Relaxed point defects in Ba2ZrO4 (I4/mmm)

Each is one defect in a periodic cell, named by the atoms that it adds and removes. Nearby atoms may have rearranged, and its site needn't be the most stable one. Unless it was free, the lattice is the bulk crystal's, which may come from another functional.

One O vacancy (Ba18O35Zr9), relaxed in r2SCAN:
62
Lattice="-6.2947 -6.2947 -6.7371 -6.2947 6.2947 -6.7371 6.2947 -6.2947 -6.7371" pbc="T T T"
O -4.159 -8.427 -15.58
O -4.161 -4.169 -15.581
Ba -2.112 -10.472 -15.463
Ba -2.098 -6.298 -15.464
Ba -6.291 -2.111 -15.465
Ba -2.112 -2.124 -15.464
Ba -6.291 -6.296 -15.383
O -2.093 -8.397 -13.464
O -4.184 -6.298 -13.492
O -6.292 -4.192 -13.496
Zr -4.189 -4.196 -13.472
O -2.094 -4.201 -13.467
O -8.389 -2.099 -13.47
O -4.194 -2.1 -13.469
O 0.004 -2.087 -13.452
O 0.003 -10.508 -13.447
O -10.504 -0.003 -13.429
O -2.08 -0.005 -13.426
Ba -2.091 -6.297 -11.49
Ba -10.458 -2.124 -11.496
Ba -6.292 -2.095 -11.492
Ba -2.122 -2.127 -11.497
O 0.004 -8.357 -11.362
O -8.368 -4.218 -11.36
O -4.218 -4.22 -11.36
O -0.001 -4.235 -11.363
O -8.352 -0.002 -11.364
O -4.234 -0.001 -11.364
O -6.292 -6.296 -8.868
O -6.29 -2.131 -8.85
O -6.291 2.12 -8.851
O -2.13 -6.299 -8.85
O 2.138 -6.299 -8.85
O -2.128 -2.133 -8.844
O -2.129 2.125 -8.843
Ba -4.176 -4.176 -8.726
Ba 0.004 -4.19 -8.728
Ba -4.19 -0.004 -8.727
Ba -4.175 4.171 -8.726
O 0.003 -6.298 -6.772
O 0.004 -2.109 -6.76
O -6.291 -0.003 -6.771
O -2.104 -0.003 -6.755
Zr -2.095 -6.297 -6.74
Zr 2.102 -6.298 -6.739
O -2.093 -4.201 -6.732
O 2.102 -4.201 -6.733
Zr -6.291 -2.102 -6.734
O -4.194 -2.102 -6.727
Zr -2.098 -2.105 -6.735
Zr 2.105 -2.105 -6.735
Zr -6.291 2.095 -6.735
O -4.195 2.094 -6.727
Zr -2.099 2.099 -6.734
Ba -4.162 -4.176 -4.759
Ba 0.005 -4.206 -4.755
Ba 4.171 -4.177 -4.759
Ba -4.196 -0.004 -4.754
Ba 0.004 -0.004 -4.779
O -2.072 -2.079 -4.623
O 2.075 -2.081 -4.623
Zr 0.003 -0.003 -0.09

One Zr vacancy (Ba18O36Zr8, charge -2), loosely relaxed in r2SCAN:
62
Lattice="-6.2947 -6.2947 -6.7371 -6.2947 6.2947 -6.7371 6.2947 -6.2947 -6.7371" pbc="T T T"
O -6.273 -6.192 -17.734
O -4.172 -8.369 -15.533
O -4.158 -4.179 -15.543
Ba -2.15 -6.266 -15.437
Ba -6.321 -2.062 -15.431
Ba -2.173 -2.11 -15.375
Ba -6.298 -6.233 -15.304
O -4.12 -6.281 -13.453
O -2.093 -4.251 -13.453
Zr -8.455 -4.087 -13.45
O -0.023 -2.182 -13.488
O -8.46 -2.048 -13.48
O -2.037 -8.591 -13.434
Zr -4.166 -8.397 -13.424
Zr 0.017 -8.253 -13.424
O -6.297 -4.088 -13.433
Zr -4.167 -4.134 -13.423
Zr -0.005 -4.121 -13.441
O -4.161 -2.074 -13.434
O -6.299 -0.059 -13.403
Zr -4.193 0.043 -13.425
O -0.001 -6.336 -13.313
Ba -6.261 -6.191 -11.608
Ba -1.849 -1.767 -11.568
Ba -10.69 -1.809 -11.529
O -0.001 -8.764 -11.417
Ba -2.166 -6.217 -11.433
O -4.122 -4.202 -11.362
Ba -6.307 -2.057 -11.439
O -4.158 -8.295 -11.314
O 0.017 -4.198 -11.32
O -8.349 0.013 -11.299
O -4.262 0.002 -11.28
O -5.904 -5.561 -9.108
O 2.001 -6.289 -8.831
O -1.997 -6.233 -8.85
Ba -3.978 -4.042 -8.754
O -2.093 -2.017 -8.795
O -6.33 1.912 -8.807
O -2.092 2.037 -8.791
Ba 4.283 -4.324 -8.695
Ba 0.04 -4.133 -8.692
O -6.271 -2.262 -8.727
Ba -4.133 0.086 -8.691
Ba -4.493 -7.964 -8.593
Zr -2.101 -6.222 -6.712
O -4.085 -6.093 -6.719
O 4.074 -6.104 -6.671
O 1.968 -4.159 -6.666
O -1.952 -4.141 -6.721
O -4.229 -2.24 -6.697
O 0.015 -2.042 -6.661
O -4.212 2.063 -6.721
Zr -2.08 -2.063 -6.647
O -2.154 0.026 -6.648
Ba -4.273 -4.319 -4.722
Ba 4.251 -4.297 -4.682
Ba 0.002 -4.168 -4.683
Ba -4.106 0.114 -4.681
O -2.182 -2.139 -4.586
O -2.129 2.115 -4.608
O -0.572 -0.36 -2.48

One Zr vacancy (Ba18O36Zr8), loosely relaxed in r2SCAN:
62
Lattice="-6.2947 -6.2947 -6.7371 -6.2947 6.2947 -6.7371 6.2947 -6.2947 -6.7371" pbc="T T T"
O -6.283 -6.159 -17.8
O -4.162 -8.406 -15.566
O -4.142 -4.158 -15.577
Ba -2.19 -6.209 -15.49
Ba -6.304 -2.091 -15.484
Ba -6.311 -6.242 -15.334
Ba -2.015 -1.965 -15.343
Zr -0.006 -8.269 -13.463
O -4.148 -6.276 -13.471
O -2.106 -4.205 -13.478
O -6.309 -4.117 -13.474
Zr -4.172 -4.118 -13.469
Zr -0.008 -4.138 -13.465
O -4.203 -2.061 -13.478
O -2.067 -8.577 -13.447
Zr -4.195 -8.382 -13.442
O -0.047 -6.347 -13.434
Zr -8.432 -4.141 -13.423
O -8.519 -2.053 -13.449
O -6.393 -0.028 -13.373
Ba -10.724 -1.849 -11.55
Ba -1.855 -1.77 -11.602
Ba -6.253 -6.225 -11.509
Ba -2.16 -6.216 -11.47
Ba -6.293 -2.102 -11.461
O -0.023 -8.723 -11.447
O -4.241 -4.213 -11.383
O -0.041 -4.228 -11.355
O -8.643 0.013 -11.408
O -4.232 -8.32 -11.34
O -4.237 -0.011 -11.342
O -2.063 -6.289 -8.851
O 1.888 -6.271 -8.861
O -5.883 -6.097 -8.858
O -6.284 1.946 -8.857
Ba -4.018 -4.016 -8.82
O -2.097 -2.034 -8.81
O -2.184 2.118 -8.81
Ba 4.123 -4.166 -8.713
Ba 0.005 -4.118 -8.735
O -6.291 -2.412 -8.746
Ba -4.123 0.073 -8.723
Ba -4.219 4.185 -8.695
O -5.716 -5.734 -7.447
O -4.354 -6.123 -6.971
O 4.047 -6.143 -6.858
Zr -2.071 -6.247 -6.764
O -6.275 4.098 -6.829
Zr 2.08 -6.248 -6.735
O -2.063 -4.164 -6.711
O 1.957 -4.163 -6.703
O -4.228 -2.194 -6.688
Zr -2.094 -2.056 -6.671
O -0.002 -2.051 -6.698
O -2.128 0.027 -6.694
O -4.207 2.028 -6.683
Ba -4.29 -4.278 -4.714
Ba 4.28 -4.34 -4.745
Ba -0.007 -4.147 -4.727
Ba -4.167 0.066 -4.711
O -2.039 -1.984 -4.563
O -2.043 2.039 -4.591

One Zr vacancy (Ba18O36Zr8, charge +2), loosely relaxed in r2SCAN:
62
Lattice="-6.2947 -6.2947 -6.7371 -6.2947 6.2947 -6.7371 6.2947 -6.2947 -6.7371" pbc="T T T"
O -5.737 -5.705 -19.502
O -5.936 -6.146 -18.159
O -4.234 -8.324 -15.6
O -4.246 -4.216 -15.564
Ba -2.167 -6.233 -15.473
Ba -6.287 -2.128 -15.502
Ba -6.246 -6.212 -15.434
Ba -1.915 -1.851 -15.353
O -2.076 -8.555 -13.482
Zr -4.182 -8.382 -13.499
Zr -0.006 -8.265 -13.471
O -4.164 -6.276 -13.469
O -0.042 -6.333 -13.472
O -2.103 -4.208 -13.481
Zr -8.423 -4.134 -13.516
O -6.309 -4.126 -13.464
Zr -4.174 -4.123 -13.473
O -8.526 -2.05 -13.486
O -4.193 -2.061 -13.49
O 0.023 -2.173 -13.427
Ba -6.312 -6.261 -11.597
Ba -2.014 -1.974 -11.602
O 0.01 -8.762 -11.473
Ba -2.203 -6.206 -11.454
Ba -6.283 -2.109 -11.457
O -4.153 -4.152 -11.37
O 0.006 -4.234 -11.364
O -8.439 0.026 -11.373
O -4.316 0.023 -11.369
O -6.295 -6.187 -9.137
O 2.063 -6.292 -8.873
O -2.046 -1.992 -8.904
O -6.332 2.093 -8.858
O -2.056 2.054 -8.875
O -2.365 -6.281 -8.787
Ba -4.236 -4.232 -8.762
Ba -4.158 0.065 -8.759
Ba 4.226 -4.295 -8.733
Ba 0.001 -4.133 -8.746
O -6.318 -2.439 -8.744
Ba -4.377 4.373 -8.674
O -0.081 -6.327 -6.814
Zr 2.08 -6.254 -6.763
O -2.073 -4.162 -6.76
O 1.967 -4.162 -6.767
O -4.217 -2.171 -6.771
Zr -2.101 -2.062 -6.809
O -0.003 -2.045 -6.778
O -2.103 0.029 -6.784
O -4.204 2.024 -6.784
Zr -6.302 2.142 -6.757
Zr -2.044 -6.253 -6.717
O 4.081 -6.148 -6.662
O -4.447 -6.106 -6.547
Ba 4.128 -4.188 -4.762
Ba -4.112 0.077 -4.756
Ba -4.208 4.171 -4.771
Ba 0.019 -4.114 -4.746
O -2.069 -2.005 -4.658
O -2.158 2.094 -4.658
Ba -3.995 -4.017 -4.645
O 2.09 -2.091 -4.637

One Zr vacancy (Ba18O36Zr8, charge +1, atomic moments summing to 0.8 μB), loosely relaxed in r2SCAN:
62
Lattice="-6.2947 -6.2947 -6.7371 -6.2947 6.2947 -6.7371 6.2947 -6.2947 -6.7371" pbc="T T T"
O -6.299 -6.181 -17.854
O -4.205 -8.378 -15.583
O -4.194 -4.194 -15.59
Ba -2.176 -6.209 -15.489
Ba -6.287 -2.091 -15.499
Ba -6.312 -6.255 -15.349
Ba -1.977 -1.934 -15.322
O -2.075 -8.546 -13.476
Zr -4.196 -8.371 -13.462
O -4.174 -6.269 -13.477
O -0.041 -6.343 -13.453
O -2.109 -4.195 -13.486
O -6.305 -4.147 -13.485
Zr -4.176 -4.126 -13.488
Zr -0.003 -4.139 -13.458
O -8.508 -2.052 -13.468
O -4.195 -2.062 -13.489
Zr -8.417 -4.143 -13.441
O -6.388 -0.024 -13.414
Ba -10.605 -1.963 -11.558
Ba -1.985 -1.906 -11.6
O -0.017 -8.769 -11.47
Ba -6.244 -6.216 -11.508
Ba -2.155 -6.211 -11.477
Ba -6.286 -2.106 -11.465
O -4.216 -4.182 -11.391
O -8.65 0.024 -11.418
O -4.21 -8.341 -11.349
O -0.036 -4.278 -11.348
O -8.365 -4.222 -11.335
O -4.292 -0.007 -11.337
O -2.135 -6.291 -8.85
O 1.964 -6.269 -8.854
O -5.883 -6.111 -8.832
Ba -4.014 -4.026 -8.816
O -6.291 -2.429 -8.754
O -2.064 -2 -8.835
O -6.295 2.01 -8.846
O -2.142 2.09 -8.825
Ba 4.142 -4.181 -8.704
Ba 0.013 -4.133 -8.736
Ba -4.141 0.081 -8.719
Ba -4.224 4.199 -8.683
O -5.718 -5.69 -7.443
O -4.405 -6.092 -6.908
Zr -2.066 -6.241 -6.77
O 4.065 -6.137 -6.766
Zr 2.087 -6.245 -6.73
O -2.049 -4.152 -6.728
O 1.966 -4.153 -6.716
O -4.212 -2.163 -6.717
Zr -6.295 -1.976 -6.74
Zr -2.081 -2.044 -6.692
O 0.003 -2.01 -6.716
O -2.083 0.036 -6.709
O -4.197 2.037 -6.693
O -6.276 4.112 -6.73
Ba 4.155 -4.23 -4.758
Ba -4.152 -4.162 -4.731
Ba 0.007 -4.127 -4.732
Ba -4.146 0.073 -4.72
O -2.062 -2.012 -4.578

One interstitial O atom (Ba18O37Zr9), loosely relaxed in r2SCAN:
64
Lattice="-6.2947 -6.2947 -6.7371 -6.2947 6.2947 -6.7371 6.2947 -6.2947 -6.7371" pbc="T T T"
O -6.235 -6.268 -18.106
O -4.16 -8.32 -15.584
Ba -2.05 -10.493 -15.461
O -4.161 -4.196 -15.529
Ba -6.245 -6.281 -15.446
Ba -2.079 -6.286 -15.448
Ba -6.249 -2.116 -15.446
Ba -2.08 -2.108 -15.449
O -6.288 -4.197 -13.605
O -2.045 -4.198 -13.611
Zr -4.165 -8.397 -13.472
O -2.063 -8.405 -13.475
Zr -8.355 -4.198 -13.48
O -8.374 -2.093 -13.463
Zr -4.166 0.001 -13.471
O -4.163 -6.283 -13.366
Zr -4.165 -4.198 -13.447
O -4.162 -2.112 -13.366
Ba -2.07 -10.491 -11.509
Ba -1.972 -6.414 -11.484
Ba -10.457 -2.099 -11.502
Ba -6.361 -1.982 -11.487
Ba -1.964 -1.984 -11.485
O 0.061 -8.416 -11.368
O -8.378 -4.194 -11.367
O 0.053 -4.196 -11.369
O -8.385 0.035 -11.368
O -4.157 0.065 -11.363
O -4.903 -4.197 -11.297
O -3.418 -4.196 -11.282
O -2.025 -6.336 -8.855
O -6.288 -2.071 -8.856
O -2.027 -2.056 -8.857
O -6.194 2.1 -8.871
O -2.132 2.094 -8.87
O 2.129 -6.368 -8.847
Ba -4.172 -4.196 -8.7
Ba 0.014 -4.195 -8.726
Ba -4.168 0.032 -8.721
Ba -4.165 4.16 -8.724
Zr -6.255 -6.289 -6.761
O -4.164 -6.269 -6.77
Zr -2.075 -6.29 -6.762
O -6.257 -4.197 -6.773
O -2.07 -4.198 -6.783
O 2.129 -4.198 -6.805
Zr -6.254 -2.106 -6.76
O -4.163 -2.127 -6.77
Zr -2.075 -2.107 -6.764
O 0.032 -6.286 -6.735
O 4.23 -6.285 -6.739
O 0.032 -2.111 -6.734
O -6.253 -0.007 -6.725
O -2.076 -0.008 -6.727
Zr -6.269 2.097 -6.745
O -4.165 2.097 -6.744
O -6.251 4.202 -6.729
Ba 0.033 -4.203 -4.768
Ba -4.155 -0.005 -4.768
Ba -4.166 -4.198 -4.742
Ba -0.067 -0.116 -4.749
O 2.134 -2.164 -4.627
O -2.086 -2.135 -4.632
O 0.007 -0.03 -2.119

One Ba vacancy (Ba17O36Zr9, charge -2), loosely relaxed in r2SCAN:
62
Lattice="-6.2947 -6.2947 -6.7371 -6.2947 6.2947 -6.7371 6.2947 -6.2947 -6.7371" pbc="T T T"
O -3.998 -8.578 -15.586
O -3.989 -4.017 -15.584
Ba -2.099 -6.3 -15.453
Ba -2.101 -2.095 -15.466
Ba -6.295 -2.093 -15.448
Zr -0.005 -8.403 -13.455
O -4.109 -6.299 -13.508
Zr -4.218 -4.221 -13.536
Zr -0.004 -4.195 -13.452
O -6.298 -4.092 -13.493
Zr -4.193 -0.005 -13.451
O -2.092 -8.42 -13.404
O -0.006 -6.299 -13.404
O -2.092 -4.178 -13.394
O -8.403 -2.09 -13.428
O -4.195 -2.091 -13.417
Zr -8.406 -0.004 -13.45
O -6.299 -0.005 -13.4
Ba -2.145 -6.302 -11.5
Ba -6.304 -2.149 -11.502
Ba -2.047 -2.053 -11.451
O -0.013 -0.019 -11.489
O -4.231 -8.355 -11.381
O -4.252 -4.252 -11.379
O 0 -8.456 -11.332
O 0.005 -4.13 -11.33
O -8.468 0.002 -11.334
O -4.124 0.002 -11.337
O -2.307 -2.286 -8.851
O -2.03 -6.3 -8.841
O 2.028 -6.3 -8.843
O -6.293 -2.036 -8.838
O -6.303 2.029 -8.836
O -2.305 2.286 -8.85
Ba -4.198 -4.201 -8.731
Ba -0.005 -4.213 -8.708
Ba 4.189 -4.201 -8.73
Ba -4.201 -0.004 -8.722
Ba -4.206 4.195 -8.729
O -4.195 -6.297 -6.807
O 4.187 -6.297 -6.809
O -6.297 -4.196 -6.8
Zr -2.082 -2.081 -6.804
Zr 2.076 -2.082 -6.801
O -2.191 -0.005 -6.763
Zr -2.083 2.073 -6.803
O -6.298 4.187 -6.803
O -2.108 -4.212 -6.69
O 2.096 -4.212 -6.689
O -0.004 -2.21 -6.749
O -4.211 -2.12 -6.671
O -4.21 2.11 -6.672
Ba -0.004 -4.163 -4.765
Ba -4.165 -0.005 -4.759
Ba 0.001 -0.004 -4.839
Ba -4.248 -4.241 -4.718
Ba 4.243 -4.247 -4.718
Ba -4.247 4.232 -4.721
O -2.076 -2.075 -4.648
O -2.06 2.059 -4.646
O -0.009 -0.004 -2.191
Zr -0.003 -0.004 -0.044

One Ba vacancy (Ba17O36Zr9), loosely relaxed in r2SCAN:
62
Lattice="-6.2947 -6.2947 -6.7371 -6.2947 6.2947 -6.7371 6.2947 -6.2947 -6.7371" pbc="T T T"
Ba -4.33 -4.331 -18.102
O -3.978 -3.978 -15.573
Ba -2.082 -6.259 -15.454
Ba -6.252 -2.065 -15.459
Ba -2.082 -2.07 -15.463
Zr -4.16 -8.317 -13.534
O -4.013 -6.257 -13.488
Zr -4.187 -4.182 -13.53
Zr -8.32 -4.139 -13.525
O -6.265 -3.979 -13.475
O -2.158 -8.461 -13.369
Zr -0.037 -8.403 -13.443
O -0.121 -6.313 -13.403
O -2.054 -4.116 -13.398
O -8.491 -2.159 -13.363
O -4.119 -2.044 -13.411
O -6.324 -0.11 -13.402
Zr -8.41 -0.033 -13.44
Ba -6.242 -6.25 -11.507
Ba -2.113 -6.227 -11.489
Ba -6.223 -2.1 -11.48
O 0 0.001 -11.465
O -4.211 -4.205 -11.377
Ba -2.058 -2.061 -11.43
O -0.02 -8.502 -11.342
O 0.039 -4.187 -11.331
O -8.5 -0.036 -11.34
O -4.196 0.04 -11.334
O -2.07 -6.367 -8.82
O 1.992 -6.269 -8.823
Ba -4.269 -4.267 -8.772
Ba 4.186 -4.205 -8.756
O -2.401 -2.432 -8.847
O 2.231 -2.316 -8.828
O -6.363 -2.073 -8.821
O -6.268 2.005 -8.826
O -2.323 2.184 -8.814
Ba -0.02 -4.193 -8.74
Ba -4.212 -0.001 -8.737
Ba -4.208 4.187 -8.75
O -1.291 -0.348 -7.074
O -0.242 -1.456 -7.032
O -4.193 -6.258 -6.791
O 4.172 -6.185 -6.775
O -6.256 -4.184 -6.785
Zr -2.243 -2.241 -6.78
O -6.212 4.177 -6.775
Zr 2.08 -6.259 -6.712
O -1.968 -4.237 -6.665
O 1.846 -4.141 -6.705
O -4.231 -1.911 -6.686
O -4.148 1.847 -6.693
Zr -6.268 2.084 -6.713
Ba 4.275 -4.288 -4.67
Ba 0.002 -4.201 -4.699
O -2.065 -2.067 -4.708
O 1.826 -2.091 -4.706
Ba -4.213 0.007 -4.697
O -2.082 1.777 -4.717
Ba -4.311 4.286 -4.666
O -0.028 -0.034 -2.145
Zr -0.007 -0.002 -0.035

One interstitial Ba atom (Ba19O36Zr9), loosely relaxed in r2SCAN:
64
Lattice="-6.2947 -6.2947 -6.7371 -6.2947 6.2947 -6.7371 6.2947 -6.2947 -6.7371" pbc="T T T"
O -6.268 -6.222 -18.097
O -4.108 -8.375 -15.596
Ba -2.099 -6.278 -15.486
O -4 -4.194 -15.508
Ba -2.098 -2.115 -15.487
Ba -6.282 -6.274 -15.435
Ba -6.283 -2.119 -15.435
O -2.098 -8.465 -13.496
O -6.287 -4.198 -13.54
Zr -4.2 -0.005 -13.475
O -0.081 -10.491 -13.444
O -4.17 -6.301 -13.44
O -0.026 -6.302 -13.435
Zr -4.167 -4.197 -13.387
Zr -0.029 -4.198 -13.385
O -8.392 -2.094 -13.395
O -4.174 -2.095 -13.432
O -0.021 -2.098 -13.435
O -2.099 -4.198 -12.967
Ba -2.098 -6.795 -11.585
Ba -2.095 -1.595 -11.588
Ba -2.097 -10.491 -11.493
Ba -10.474 -2.093 -11.521
Ba -6.308 -2.093 -11.52
O -8.391 0.221 -11.456
O 0.022 -8.465 -11.361
O -4.216 0.076 -11.358
O -4.532 -4.206 -11.318
O 0.33 -4.206 -11.313
Ba -2.107 -4.183 -10.082
O -2.09 -6.654 -8.904
O 2.184 -6.318 -8.856
O -6.387 -2.078 -8.858
O -2.092 -1.727 -8.899
O -6.493 2.096 -8.769
O -2.099 2.097 -8.849
Ba 4.194 -4.197 -8.722
Ba -4.21 0.02 -8.697
Ba -4.205 4.175 -8.698
Ba -4.714 -4.202 -8.623
Ba 0.514 -4.197 -8.621
O -2.099 -4.195 -7.263
O -4.202 -6.284 -6.796
Zr -2.098 -6.269 -6.838
O 0.009 -6.279 -6.79
O 4.197 -6.22 -6.76
O -4.205 -2.115 -6.797
Zr -2.098 -2.124 -6.839
O 0.008 -2.117 -6.789
O -4.205 2.096 -6.799
O 2.179 -4.196 -6.708
Zr -6.289 -2.095 -6.741
Zr 2.093 -2.094 -6.742
O -2.097 -0.005 -6.655
Zr -2.097 2.097 -6.734
Zr -6.289 6.289 -6.74
Ba -4.177 -0.014 -4.782
Ba -0.017 -0.01 -4.783
Ba -4.176 -4.202 -4.734
Ba -0.017 -4.201 -4.732
O -2.1 -2.32 -4.719
O 2.079 -2.17 -4.625
O -2.1 2.099 -4.618
O -0.09 -0.026 -2.122

One interstitial Zr atom (Ba18O36Zr10, charge +2), relaxed in r2SCAN:
64
Lattice="-6.2947 -6.2947 -6.7371 -6.2947 6.2947 -6.7371 6.2947 -6.2947 -6.7371" pbc="T T T"
O -6.248 -6.251 -18.146
O -4.114 -8.398 -15.579
Ba -2.098 -10.44 -15.505
O -4.063 -4.143 -15.548
Ba -2.095 -2.056 -15.467
Ba -2.098 -6.322 -15.413
Ba -5.994 -2.153 -15.382
O -8.392 -1.999 -13.9
O -4.298 -6.282 -13.57
Zr -8.393 -4.126 -13.552
Zr -4.193 -8.351 -13.474
Zr -0.002 -8.351 -13.474
Zr -4.195 -4.221 -13.498
O -6.27 -4.116 -13.467
O -4.159 -2.097 -13.434
O -0.038 -2.097 -13.433
O -2.098 -8.422 -13.302
O -2.099 -4.26 -13.225
Ba -6.301 -6.284 -11.505
Ba -10.479 -2.048 -11.496
Ba -6.307 -2.049 -11.496
O -8.393 -0.096 -11.495
O 0.232 -8.476 -11.363
O -8.391 -3.917 -11.449
Ba -2.098 -1.713 -11.42
O -4.243 0.046 -11.41
O -4.102 -4.271 -11.323
O -0.099 -4.271 -11.322
Zr -2.101 -4.792 -11.126
Ba -2.095 -7.792 -10.674
O -2.098 -5.662 -9.259
O 2.129 -6.335 -8.878
O -2.103 1.974 -8.905
O -6.376 -2.105 -8.841
O -2.095 -1.88 -8.815
O -6.425 2.149 -8.811
Ba -4.277 -4.066 -8.653
Ba 0.081 -4.066 -8.654
Ba -4.168 0.016 -8.717
Ba -0.028 0.016 -8.717
Ba -4.496 4.14 -8.644
O -4.177 -6.281 -6.898
O -0.018 -6.281 -6.898
Zr -6.275 -6.26 -6.8
Zr 2.08 -6.26 -6.801
O 4.197 -6.264 -6.797
Zr -2.098 -6.242 -6.764
O -6.302 -4.186 -6.77
O 2.107 -4.186 -6.772
O -4.193 -2.083 -6.781
O -0.002 -2.084 -6.778
O -6.194 0.012 -6.833
Zr -6.297 2.073 -6.761
O -2.097 -4.157 -6.733
Zr -2.098 -2.032 -6.727
O -2.098 0.087 -6.658
O -4.221 2.178 -6.726
Ba 4.196 -4.477 -4.857
Ba -4.189 -4.157 -4.771
Ba -0.006 -4.157 -4.77
Ba -4.189 0.011 -4.768
O 1.872 -2.187 -4.625
O -2.099 -2.039 -4.623
O -0.029 -0.038 -2.14

One interstitial Zr atom (Ba18O36Zr10, charge +3, atomic moments summing to 0.6 μB), loosely relaxed in r2SCAN:
64
Lattice="-6.2947 -6.2947 -6.7371 -6.2947 6.2947 -6.7371 6.2947 -6.2947 -6.7371" pbc="T T T"
O -6.281 -6.272 -18.144
O -4.095 -8.362 -15.555
O -4.084 -4.156 -15.558
Ba -2.099 -10.434 -15.503
Ba -2.099 -2.034 -15.482
Ba -2.098 -6.324 -15.409
Ba -5.988 -2.139 -15.365
O -8.393 -1.99 -13.866
Zr -8.392 -4.111 -13.555
Zr -4.191 -8.351 -13.454
Zr -0.004 -8.351 -13.454
O -4.28 -6.271 -13.477
Zr -4.208 -4.208 -13.533
O -4.139 -2.097 -13.46
O -0.057 -2.097 -13.46
O -6.266 -4.123 -13.449
Zr -8.394 0.04 -13.428
O -2.097 -4.344 -13.288
O -2.098 -8.416 -13.237
O -8.391 -3.933 -11.457
Ba -10.49 -2.067 -11.484
Ba -6.294 -2.066 -11.484
Ba -2.097 -1.774 -11.491
O -8.394 -0.108 -11.449
O -4.209 0.022 -11.408
O 0.249 -8.467 -11.341
O -4.002 -4.137 -11.312
O -0.191 -4.141 -11.311
Zr -2.097 -4.851 -11.213
Ba -2.098 -7.862 -10.645
O -2.096 -5.667 -9.355
O 2.119 -6.319 -8.88
O -2.098 -1.961 -8.862
O -2.099 2.089 -8.936
O -6.396 -2.069 -8.818
O -6.405 2.138 -8.823
Ba -4.183 0.007 -8.719
Ba -0.014 0.008 -8.719
Ba -4.284 -4.082 -8.64
Ba 0.087 -4.079 -8.639
Ba -4.502 4.158 -8.629
O -4.176 -6.288 -6.882
O -0.021 -6.288 -6.881
Zr -6.279 -6.254 -6.797
Zr 2.081 -6.254 -6.799
O 4.196 -6.274 -6.803
O -6.305 -4.183 -6.758
O 2.109 -4.183 -6.76
O -4.192 -2.084 -6.783
O -0.003 -2.083 -6.783
Zr -2.098 -2.047 -6.757
Zr -6.282 2.086 -6.797
O -2.098 -4.172 -6.744
O -6.21 0.024 -6.741
O -2.098 0.085 -6.74
O -4.223 2.172 -6.713
Ba 4.197 -4.52 -4.845
Ba -4.195 -4.159 -4.775
Ba 0.001 -4.16 -4.776
Ba -4.149 0.007 -4.786
Ba -0.044 0.008 -4.785
O 1.851 -2.175 -4.603
O -2.097 -2.012 -4.649
O -0.024 -0.026 -2.141

Zr in place of one Ba atom (Ba17O36Zr10), loosely relaxed in r2SCAN:
63
Lattice="-6.2947 -6.2947 -6.7371 -6.2947 6.2947 -6.7371 6.2947 -6.2947 -6.7371" pbc="T T T"
O -6.293 -6.142 -17.775
Zr -6.293 -5.37 -15.869
O -3.988 -8.576 -15.559
O -4.332 -4.632 -15.63
Ba -2.13 -6.336 -15.468
Ba -6.294 -1.974 -15.525
Ba -2.093 -10.475 -15.448
Ba -10.524 -2.062 -15.445
Ba -2.066 -2.057 -15.444
O -6.295 -4.365 -13.751
O -8.351 -2.153 -13.61
O -4.237 -2.152 -13.608
Zr 0 -12.555 -13.459
Zr -4.2 -4.234 -13.453
O -2.119 -4.165 -13.542
O 0.001 -10.481 -13.405
O -2.086 -8.415 -13.443
O -10.512 -0.006 -13.359
O -2.077 -0.006 -13.355
O -4.091 -6.33 -13.315
O -0.001 -2.046 -13.305
Ba -2.138 -10.393 -11.517
Ba -2.081 -6.306 -11.497
Ba -6.293 -2.084 -11.503
O 0.001 -8.131 -11.404
O -8.254 -4.169 -11.411
O -4.334 -4.174 -11.411
O -0.001 -4.238 -11.372
Ba -10.507 -2.044 -11.418
Ba -2.082 -2.045 -11.415
O -8.36 -0.137 -11.372
O -4.23 -0.135 -11.373
O -2.171 -6.292 -8.85
O 2.17 -6.293 -8.851
O -6.293 -2.127 -8.862
O -1.96 1.659 -8.892
O -2.311 -2.285 -8.821
O -6.297 2.314 -8.834
Ba -4.203 -4.181 -8.713
Ba -0.005 -4.143 -8.705
Ba -4.168 -0.037 -8.729
O -6.296 0.047 -6.868
O 0 -6.283 -6.766
Zr -6.295 -2.058 -6.755
Zr -2.069 -2.072 -6.775
Zr 2.069 -2.071 -6.775
O -4.175 2.13 -6.805
Zr -2.097 -6.291 -6.735
Zr 2.097 -6.291 -6.736
O -2.103 -4.231 -6.714
O 2.1 -4.23 -6.717
O -4.209 -2.12 -6.704
Zr -6.294 2.122 -6.739
Zr -2.095 2.061 -6.716
O 0 -2.235 -6.648
O -2.203 -0.036 -6.576
Ba -4.157 -4.103 -4.779
Ba -4.215 -0.007 -4.763
Ba 0.001 -0.036 -4.807
Ba 0.001 -4.19 -4.748
O -2.115 -2.172 -4.598
O 2.114 -2.171 -4.599
O 0 -0.072 -2.022
